Relaxed surfaces of NiPtC6N6 (Fm-3m)

Miller indices refer to the conventional cell with roughly a = 10.3 Å. A slab's termination, or an adsorbate's site, needn't be the most stable one. Unless it was free, the lattice is the bulk crystal's, which may come from another functional.

A (100) slab (24 C, 24 N, 4 Ni and 4 Pt atoms), relaxed in r2SCAN:
56
Lattice="7.3567 0 0 0 14.7135 0 0 0 25.7418" pbc="T T F"
N 0 0.004 7.033
N 0 7.361 7.033
C 0 0.002 8.188
C 0 7.358 8.188
Pt 0 0.001 10.192
C 1.43 1.431 10.182
C 5.927 1.431 10.182
N 2.245 2.246 10.203
N 5.112 2.246 10.203
N 2.245 5.112 10.204
N 5.111 5.112 10.204
C 1.43 5.927 10.183
C 5.927 5.927 10.183
Pt 0 7.358 10.192
C 1.43 8.788 10.182
C 5.927 8.788 10.182
N 2.245 9.603 10.203
N 5.112 9.603 10.203
N 2.245 12.469 10.204
N 5.112 12.469 10.204
C 1.43 13.284 10.183
C 5.927 13.284 10.183
Ni 3.678 3.679 10.408
Ni 3.678 11.036 10.408
C 0 0.002 12.223
C 0 7.359 12.223
N 3.678 3.676 12.367
N 3.678 11.033 12.368
N 0 0.002 13.374
N 0 7.359 13.374
C 3.678 3.676 13.518
C 3.678 11.033 13.518
Ni 0 -0.001 15.334
Ni 0 7.356 15.334
N 1.433 1.432 15.539
N 5.923 1.432 15.539
Pt 3.678 3.677 15.55
N 1.433 5.923 15.537
N 5.924 5.923 15.537
N 1.433 8.789 15.539
N 5.923 8.789 15.539
Pt 3.678 11.034 15.55
N 1.433 13.279 15.538
N 5.924 13.279 15.538
C 2.248 2.247 15.56
C 5.108 2.247 15.56
C 2.248 5.108 15.559
C 5.108 5.108 15.559
C 2.248 9.604 15.56
C 5.108 9.604 15.56
C 2.248 12.464 15.559
C 5.108 12.464 15.559
C 3.678 3.677 17.554
C 3.678 11.033 17.554
N 3.678 3.674 18.709
N 3.678 11.031 18.709
